Relaxed structures: GaAs0.6875P0.3125/Ge on Ge(110)

Each layer is strained to the substrate's lattice, and an alloy is one quasirandom cell.

Bulk GaAs0.6875P0.3125, strained in its (110) plane (11 As, 16 Ga and 5 P atoms), relaxed in r2SCAN+rVV10:
32
Lattice="7.9903 0 0 0 11.3 0 0 0 7.8456" pbc="T T T"
Ga 3.995 5.693 0.928
Ga 7.944 11.28 0.931
As 1.998 4.244 0.965
As 5.993 4.245 0.965
Ga 0.001 5.668 0.979
As 1.999 9.896 0.967
P 5.991 9.892 0.965
Ga 4.042 11.257 0.978
As 7.983 1.382 2.949
Ga 2.002 2.805 2.941
Ga 5.988 2.817 2.949
As 4.003 7.103 2.949
As 7.983 7.108 2.949
Ga 5.996 8.553 2.944
As 4.003 1.384 2.951
Ga 1.994 8.517 2.987
As 1.997 4.242 4.919
As 5.993 4.245 4.919
Ga 7.984 5.657 4.906
P 1.999 9.893 4.92
P 5.991 9.893 4.918
Ga 3.997 11.219 4.907
Ga 4.002 5.683 4.955
Ga 7.988 11.246 4.953
Ga 2.043 8.471 6.823
As 4.002 1.387 6.857
P 7.981 1.377 6.857
Ga 1.949 2.757 6.865
Ga 6.04 2.768 6.858
P 4.002 7.104 6.857
As 7.984 7.109 6.858
Ga 5.948 8.506 6.862

A superlattice of the two layers (22 As, 32 Ga, 64 Ge and 10 P atoms), relaxed in r2SCAN:
128
Lattice="7.9903 0 0 0 11.3 0 0 0 31.6718" pbc="T T T"
Ga 4.049 11.237 0.929
Ga 7.937 11.241 0.948
As 1.999 4.198 1.005
As 5.992 4.199 1.002
Ga 0 5.635 0.953
Ga 3.995 5.642 0.972
P 5.993 9.844 1.001
As 1.998 9.86 1
As 4.002 1.292 2.96
As 7.983 1.293 2.992
Ga 2 2.707 2.95
Ga 5.99 2.717 2.957
As 4.003 7.027 2.997
As 7.982 7.029 2.962
Ga 1.996 8.433 3.001
Ga 5.994 8.471 2.963
As 1.997 4.165 4.917
As 5.991 4.168 4.917
Ga 7.984 5.58 4.917
P 1.998 9.815 4.93
P 5.991 9.817 4.93
Ga 3.996 11.14 4.923
Ga 4 5.605 4.985
Ga 7.987 11.165 4.985
Ga 2.044 8.393 6.832
As 4.001 1.313 6.868
P 7.981 1.303 6.88
Ga 1.947 2.682 6.867
Ga 6.04 2.693 6.86
P 4.002 7.026 6.882
As 7.984 7.03 6.871
Ga 5.947 8.426 6.865
As 1.997 4.167 8.811
As 5.993 4.167 8.813
Ga 0 5.59 8.837
Ga 3.995 5.614 8.792
As 1.998 9.821 8.815
P 5.991 9.817 8.804
Ga 4.042 11.182 8.835
Ga 7.943 11.203 8.793
As 4.003 1.307 10.813
As 7.982 1.304 10.811
Ga 2.001 2.725 10.783
Ga 5.989 2.738 10.797
As 4.004 7.028 10.807
As 7.981 7.031 10.809
Ga 1.994 8.439 10.829
Ga 5.996 8.477 10.774
P 5.991 9.809 12.737
As 1.998 4.159 12.752
As 5.992 4.16 12.767
Ga 3.998 5.593 12.803
Ga 7.987 5.565 12.76
P 1.999 9.809 12.757
Ga 3.996 11.132 12.768
Ga 7.989 11.156 12.807
P 0.001 1.328 14.694
As 3.994 1.349 14.699
Ga 1.942 2.736 14.742
Ga 6.048 2.732 14.749
P 3.994 7.036 14.689
As 0.001 7.054 14.695
Ga 2.052 8.445 14.7
Ga 5.939 8.445 14.686
Ge 1.992 4.262 16.643
Ge 5.998 4.262 16.645
Ge 3.995 5.694 16.649
Ge 2.003 9.912 16.647
Ge 5.987 9.913 16.64
Ge 0.001 0.034 16.674
Ge 3.994 0.022 16.747
Ge 0 5.681 16.722
Ge 0 1.508 18.647
Ge 3.995 7.146 18.642
Ge 3.995 1.509 18.687
Ge 2.001 2.926 18.688
Ge 5.99 2.926 18.689
Ge 0.001 7.147 18.682
Ge 1.994 8.562 18.679
Ge 5.996 8.562 18.675
Ge 0 0.081 20.649
Ge 3.995 0.08 20.673
Ge 1.997 4.318 20.691
Ge 5.994 4.318 20.69
Ge 0 5.73 20.677
Ge 3.996 5.731 20.653
Ge 1.999 9.966 20.679
Ge 5.992 9.965 20.679
Ge 0 1.489 22.657
Ge 3.996 1.489 22.671
Ge 1.999 2.903 22.684
Ge 5.993 2.903 22.682
Ge 0 7.144 22.671
Ge 3.996 7.144 22.657
Ge 1.997 8.557 22.679
Ge 5.994 8.557 22.683
Ge 0.001 0.08 24.661
Ge 3.996 0.079 24.668
Ge 1.998 4.318 24.68
Ge 5.993 4.318 24.677
Ge 0 5.731 24.666
Ge 3.996 5.732 24.659
Ge 1.998 9.967 24.679
Ge 5.993 9.966 24.689
Ge 0.001 1.495 26.657
Ge 3.995 1.495 26.658
Ge 1.998 2.911 26.682
Ge 5.993 2.907 26.675
Ge 0.002 7.142 26.661
Ge 3.994 7.142 26.661
Ge 1.998 8.556 26.679
Ge 5.993 8.553 26.696
Ge 0 0.093 28.656
Ge 3.995 0.093 28.653
Ge 1.997 4.328 28.686
Ge 5.994 4.332 28.667
Ge 3.999 5.746 28.666
Ge 7.988 5.746 28.661
Ge 1.998 9.978 28.676
Ge 5.993 9.981 28.697
Ge 1.999 2.838 30.638
Ge 5.992 2.858 30.62
Ge 1.997 8.5 30.635
Ge 4.006 1.435 30.684
Ge 7.98 1.436 30.693
Ge 4.001 7.104 30.7
Ge 7.985 7.101 30.691
Ge 5.994 8.533 30.69
